Relaxed point defects in GeSb4S8 (F-43m)

Each is one defect in a periodic cell, named by the atoms that it adds and removes. Nearby atoms may have rearranged, and its site needn't be the most stable one. Unless it was free, the lattice is the bulk crystal's, which may come from another functional.

S in place of one Ge atom (Ge3S33Sb16, charge +2), relaxed in r2SCAN+rVV10:
52
Lattice="0 11.0586 0 -11.0586 0 0 0 0 11.0586" pbc="T T T"
Ge -5.52 5.536 0.002
S -9.883 1.184 1.173
S -1.17 9.893 1.174
Sb -6.786 1.341 1.328
S -4.266 1.305 1.31
Sb -9.721 4.274 1.327
S -6.808 4.25 1.279
S -1.308 4.286 1.307
S -9.75 6.794 1.314
S -4.238 6.818 1.296
Sb -1.331 6.814 1.33
Sb -4.241 9.726 1.335
S -6.769 9.753 1.304
S -6.833 1.268 4.234
S -9.798 4.232 4.235
Sb -6.833 4.228 4.221
S -4.237 4.23 4.234
S -6.834 6.824 4.233
Sb -4.235 6.829 4.23
S -1.303 6.819 4.239
Sb -1.337 9.729 4.242
S -4.244 9.762 4.241
Sb -9.734 1.331 4.259
S -1.317 1.306 4.274
S -9.758 9.745 4.275
Ge -0.01 5.536 5.522
Ge -5.527 11.057 5.52
S -9.749 1.314 6.777
S -4.237 1.264 6.827
Sb -1.333 1.336 6.798
S -6.829 4.232 6.825
Sb -4.224 4.227 6.831
S -1.286 4.248 6.809
S -9.799 6.823 6.828
Sb -6.832 6.836 6.829
S -4.236 6.824 6.829
Sb -9.723 9.728 6.796
S -6.812 9.777 6.807
S -1.31 9.751 6.772
S -6.771 1.313 9.745
Sb -4.252 1.329 9.725
S -9.742 4.282 9.743
Sb -1.329 4.27 9.72
Sb -9.731 6.8 9.729
Sb -6.786 9.727 9.718
S -4.231 4.231 9.793
S -6.827 6.823 9.793
S -1.315 6.792 9.75
S -4.265 9.745 9.755
S -1.173 1.172 9.871
S -9.876 9.88 9.886
S -11.05 0.005 11.054

S in place of one Ge atom (Ge3S33Sb16, charge +1, atomic moments summing to 0.7 μB), relaxed in r2SCAN+rVV10:
52
Lattice="0 11.0586 0 -11.0586 0 0 0 0 11.0586" pbc="T T T"
Ge -5.513 5.552 0.002
S -9.791 1.271 1.043
S -1.247 4.097 1.243
S -6.95 9.816 1.238
Sb -6.809 1.327 1.303
S -4.247 1.304 1.317
Sb -9.744 4.256 1.31
S -6.779 4.281 1.291
S -9.758 6.82 1.334
S -4.246 6.823 1.33
Sb -1.356 6.829 1.392
Sb -4.242 9.703 1.381
S -1.469 9.567 1.702
S -1.342 1.215 4.198
Sb -9.793 1.263 4.168
S -6.821 1.251 4.218
S -9.805 4.234 4.223
Sb -6.857 4.201 4.206
S -4.255 4.204 4.244
S -6.854 6.802 4.242
Sb -4.265 6.793 4.243
S -9.838 9.71 4.208
Sb -1.387 9.666 4.229
S -1.33 6.841 4.294
S -4.214 9.727 4.276
Ge -5.508 0.009 5.521
Ge -11.043 5.545 5.532
S -9.748 1.309 6.695
S -4.215 1.264 6.825
Sb -1.323 1.312 6.787
S -6.827 4.228 6.822
S -1.297 4.276 6.766
S -9.792 6.839 6.839
S -4.243 6.811 6.845
Sb -9.748 9.731 6.79
S -6.777 9.761 6.764
Sb -4.211 4.215 6.85
Sb -6.839 6.843 6.85
S -1.259 9.799 6.936
S -6.726 1.323 9.732
S -1.051 1.337 9.696
S -9.739 4.343 9.736
Sb -1.317 4.287 9.747
Sb -6.779 9.743 9.733
S -9.744 10.007 9.715
Sb -4.194 1.304 9.78
S -4.22 4.249 9.799
S -6.817 6.839 9.796
Sb -9.769 6.873 9.795
S -1.311 6.867 9.799
S -4.209 9.757 9.784
S -10.953 0.115 10.884

Sb in place of one S atom (Ge4S31Sb17, charge -1), loosely relaxed in r2SCAN+rVV10:
52
Lattice="0 11.0586 0 -11.0586 0 0 0 0 11.0586" pbc="T T T"
Ge -11.045 0.013 0.029
S -6.816 4.246 1.235
S -4.256 6.806 1.158
S -9.772 1.288 1.315
Sb -6.817 1.342 1.321
S -4.239 1.269 1.264
Sb -9.72 4.241 1.326
S -1.297 4.218 1.287
S -9.791 6.819 1.273
Sb -1.357 6.816 1.302
Sb -4.243 9.699 1.299
S -6.84 9.764 1.28
S -1.277 9.778 1.289
S -6.841 1.29 4.238
S -1.33 1.268 4.232
S -9.766 4.213 4.244
S -4.178 4.29 4.248
S -1.279 6.751 4.177
S -6.765 6.879 4.244
S -9.787 9.727 4.233
Sb -1.324 9.73 4.19
S -4.306 9.775 4.17
Sb -9.755 1.303 4.261
Sb -6.74 4.317 4.277
Sb -4.133 6.922 4.264
Ge -0.024 5.485 5.508
Ge -5.569 11.032 5.501
S -9.807 1.249 6.842
S -4.266 1.161 6.824
Sb -1.373 1.275 6.824
S -1.26 4.141 6.773
S -6.768 4.288 6.832
S -9.897 6.789 6.832
Sb -9.779 9.685 6.824
S -1.329 9.725 6.809
S -6.914 9.798 6.766
Sb -4.12 4.305 6.889
Sb -6.753 6.938 6.886
Sb -3.905 7.144 7.095
Sb -4.244 1.3 9.698
S -4.274 4.178 9.75
Sb -1.309 4.175 9.744
Sb -9.761 6.814 9.704
S -6.885 6.789 9.747
Sb -6.885 9.753 9.738
S -6.835 1.292 9.752
S -1.293 1.264 9.796
S -9.768 4.224 9.758
S -1.293 6.784 9.769
S -9.792 9.768 9.794
S -4.275 9.769 9.764
Ge -5.549 5.516 10.987

Sb in place of one Ge atom (Ge3S32Sb17, charge -1), loosely relaxed in r2SCAN+rVV10:
52
Lattice="0 11.0586 0 -11.0586 0 0 0 0 11.0586" pbc="T T T"
Ge -5.528 5.532 0.034
S -1.147 9.901 1.15
S -4.157 1.326 1.21
S -9.736 6.858 1.238
Sb -1.25 6.926 1.247
Sb -4.108 9.833 1.235
S -6.832 4.244 1.288
S -1.336 4.312 1.331
S -4.236 6.819 1.291
S -6.727 9.735 1.334
Sb -6.837 1.295 1.365
Sb -9.771 4.228 1.36
S -9.596 1.369 1.753
Sb -1.236 9.835 4.108
S -1.212 1.326 4.155
Sb -6.84 4.218 4.211
S -4.242 4.246 4.243
S -6.807 6.814 4.243
S -1.292 6.819 4.232
Sb -4.182 6.872 4.18
S -9.727 9.828 4.216
S -4.234 9.762 4.232
S -6.789 1.28 4.277
S -9.774 4.267 4.272
Sb -9.682 1.368 4.359
Ge -0.036 5.534 5.525
Ge -5.526 11.016 5.525
S -1.339 9.737 6.729
S -4.274 1.28 6.785
Sb -1.367 1.296 6.837
S -6.815 4.246 6.813
Sb -4.212 4.219 6.839
S -1.291 4.248 6.829
S -9.777 6.778 6.799
S -4.244 6.814 6.805
Sb -6.844 6.861 6.842
S -6.823 9.767 6.822
Sb -9.784 9.713 6.854
S -9.868 1.2 7.147
S -1.752 1.378 9.589
Sb -4.354 1.37 9.678
Sb -9.697 6.692 9.695
S -1.239 6.861 9.734
S -9.689 9.336 9.692
S -4.214 9.829 9.726
Sb -1.362 4.229 9.766
S -4.271 4.269 9.774
S -6.803 6.776 9.776
Sb -6.854 9.714 9.779
S -7.145 1.2 9.869
S -9.853 3.958 9.851
Sb -10.803 0.265 10.806

Ge in place of one S atom (Ge5S31Sb16, charge -2), loosely relaxed in r2SCAN+rVV10:
52
Lattice="0 11.0586 0 -11.0586 0 0 0 0 11.0586" pbc="T T T"
Ge -5.535 5.517 0.043
S -3.957 1.266 1.227
S -9.784 7.098 1.235
S -1.287 9.765 1.24
Sb -6.985 1.271 1.279
Sb -9.785 4.069 1.273
S -6.809 4.245 1.317
S -1.301 4.234 1.272
S -4.259 6.793 1.309
Sb -1.218 6.908 1.301
S -6.817 9.755 1.268
Sb -4.142 9.832 1.302
Ge -9.675 1.379 1.402
Sb -9.782 1.274 4.087
S -6.852 1.304 4.238
S -1.299 1.272 4.233
S -9.752 4.207 4.237
Sb -6.87 4.189 4.181
S -4.249 4.234 4.231
S -6.824 6.808 4.232
Sb -4.22 6.838 4.178
S -1.279 6.787 4.235
Sb -1.31 9.748 4.228
S -9.786 9.758 4.233
S -4.271 9.777 4.233
Ge -5.554 0.031 5.493
Ge -11.024 5.504 5.496
S -4.293 1.303 6.775
S -6.828 4.23 6.814
Sb -4.225 4.179 6.83
S -1.27 4.243 6.784
S -9.753 6.764 6.778
Sb -6.876 6.833 6.832
S -4.26 6.795 6.795
S -1.307 9.75 6.827
S -6.814 9.787 6.782
Sb -1.254 1.312 6.902
Sb -9.745 9.804 6.901
S -9.821 1.237 7.081
S -1.321 1.234 9.732
Sb -1.302 4.247 9.74
S -1.286 6.836 9.746
S -9.821 9.732 9.731
Sb -6.811 9.751 9.736
S -4.222 9.771 9.747
S -6.82 1.277 9.761
Sb -4.155 1.336 9.804
S -9.774 4.231 9.757
S -4.262 4.239 9.79
S -6.814 6.791 9.792
Sb -9.721 6.897 9.811
Ge -11.041 0.013 11.04

Ge in place of one S atom (Ge5S31Sb16, charge -1, atomic moments summing to 0.6 μB), loosely relaxed in r2SCAN+rVV10:
52
Lattice="0 11.0586 0 -11.0586 0 0 0 0 11.0586" pbc="T T T"
Ge -11.033 0.021 0.071
Sb -6.891 1.324 1.239
S -4.063 1.252 1.239
Sb -9.73 4.162 1.24
S -6.861 4.193 1.232
S -9.802 6.99 1.24
S -1.268 4.232 1.263
S -4.291 6.762 1.296
Sb -1.278 6.889 1.299
S -1.316 9.739 1.265
S -6.822 9.786 1.263
Sb -4.165 9.776 1.296
Ge -9.624 1.431 1.456
Sb -9.744 1.313 4.146
S -6.792 1.305 4.164
Sb -6.86 4.198 4.208
S -4.237 4.225 4.221
S -9.75 4.266 4.165
S -6.832 6.82 4.221
Sb -4.224 6.833 4.208
S -1.29 6.801 4.239
S -4.256 9.766 4.238
S -1.273 1.3 4.281
S -9.757 9.785 4.282
Sb -1.291 9.766 4.256
Ge -5.552 0.021 5.484
Ge -11.034 5.505 5.485
S -4.299 1.295 6.78
S -6.831 4.224 6.807
Sb -4.212 4.19 6.813
S -1.254 4.214 6.767
S -9.761 6.759 6.781
Sb -6.867 6.843 6.813
S -4.245 6.812 6.809
S -1.317 9.741 6.844
S -6.843 9.802 6.766
Sb -1.256 1.304 6.927
Sb -9.753 9.801 6.929
S -9.82 1.237 7.112
S -6.791 1.292 9.737
Sb -1.301 4.223 9.733
S -9.763 4.263 9.738
S -1.318 6.82 9.739
S -4.233 9.735 9.737
Sb -6.831 9.755 9.733
S -1.313 1.235 9.811
Sb -4.136 1.283 9.754
S -4.258 4.21 9.779
S -6.844 6.796 9.779
Sb -9.771 6.918 9.755
S -9.818 9.741 9.812
Ge -5.549 5.504 11.043

Ge in place of one Sb atom (Ge5S32Sb15, charge +1), loosely relaxed in r2SCAN+rVV10:
52
Lattice="0 11.0586 0 -11.0586 0 0 0 0 11.0586" pbc="T T T"
Ge -0.022 11.03 0.012
Ge -5.618 5.439 0.202
Sb -6.874 1.288 1.245
Sb -9.77 4.183 1.242
S -1.328 4.203 1.231
S -6.846 9.729 1.229
S -9.786 1.27 1.301
S -4.254 1.272 1.254
S -9.778 6.802 1.258
Sb -1.306 6.813 1.284
Sb -4.237 9.745 1.295
S -1.289 9.763 1.323
S -4.311 6.742 1.433
S -6.854 4.203 1.656
Sb -9.819 1.233 4.173
S -1.366 1.215 4.216
S -6.819 1.717 4.163
S -9.338 4.23 4.156
S -1.116 6.649 4.156
S -9.837 9.685 4.217
Sb -1.362 9.69 4.241
S -4.4 9.934 4.161
S -4.318 4.283 4.292
S -6.771 6.738 4.287
Sb -4.186 6.87 4.265
Ge -6.714 4.343 4.415
Ge -5.629 0.235 5.434
Ge -10.815 5.422 5.431
S -1.093 4.138 6.663
S -6.913 9.957 6.666
S -9.791 1.262 6.819
Sb -1.307 1.291 6.835
S -4.318 1.431 6.76
S -6.764 4.285 6.804
S -9.624 6.734 6.761
Sb -9.759 9.745 6.837
S -1.327 9.722 6.832
Sb -4.166 4.262 6.895
Sb -6.791 6.884 6.89
S -4.179 6.874 6.868
S -6.839 1.255 9.702
Sb -4.221 1.312 9.729
S -9.799 4.212 9.7
Sb -1.325 4.213 9.7
Sb -9.753 6.83 9.732
S -1.31 6.807 9.726
Sb -6.848 9.731 9.699
S -4.254 9.755 9.737
S -1.299 1.269 9.793
S -9.788 9.753 9.791
S -4.372 4.166 9.92
S -6.894 6.681 9.918

Ge in place of one Sb atom (Ge5S32Sb15, charge -1), loosely relaxed in r2SCAN+rVV10:
52
Lattice="0 11.0586 0 -11.0586 0 0 0 0 11.0586" pbc="T T T"
Ge -11.037 0.02 0.021
S -9.76 1.3 1.315
S -4.225 1.293 1.293
Sb -9.709 4.24 1.338
S -1.29 4.24 1.307
S -6.804 4.256 1.339
S -9.758 6.839 1.3
S -4.261 6.795 1.263
Sb -1.309 6.834 1.324
Sb -4.213 9.737 1.325
S -6.807 9.776 1.298
S -1.259 9.791 1.292
Sb -6.819 1.354 1.352
Sb -9.713 1.337 4.235
S -6.809 1.334 4.247
S -1.285 1.305 4.246
S -9.716 4.241 4.245
Ge -6.814 4.235 4.232
S -4.267 4.196 4.202
S -6.855 6.781 4.205
Sb -4.295 6.755 4.187
S -1.284 6.792 4.234
S -9.745 9.764 4.243
S -4.257 9.762 4.237
Sb -1.298 9.752 4.225
Ge -11.049 5.498 5.496
Ge -5.552 11.057 5.495
S -4.252 1.247 6.808
S -9.757 1.296 6.835
Sb -1.31 1.331 6.836
S -6.851 4.205 6.791
Sb -4.287 4.188 6.759
S -1.262 4.229 6.797
S -9.799 6.796 6.811
Sb -6.872 6.765 6.761
S -4.259 6.794 6.794
Sb -9.721 9.746 6.832
S -6.827 9.791 6.795
S -1.286 9.766 6.823
Sb -4.218 1.326 9.738
Sb -9.736 6.829 9.747
Sb -6.833 9.75 9.741
S -6.805 1.3 9.776
S -1.272 1.289 9.798
S -9.748 4.24 9.764
S -4.258 4.223 9.786
Sb -1.3 4.23 9.75
S -6.844 6.799 9.786
S -1.295 6.823 9.764
S -9.77 9.782 9.798
S -4.239 9.767 9.767
Ge -5.562 5.501 11.052
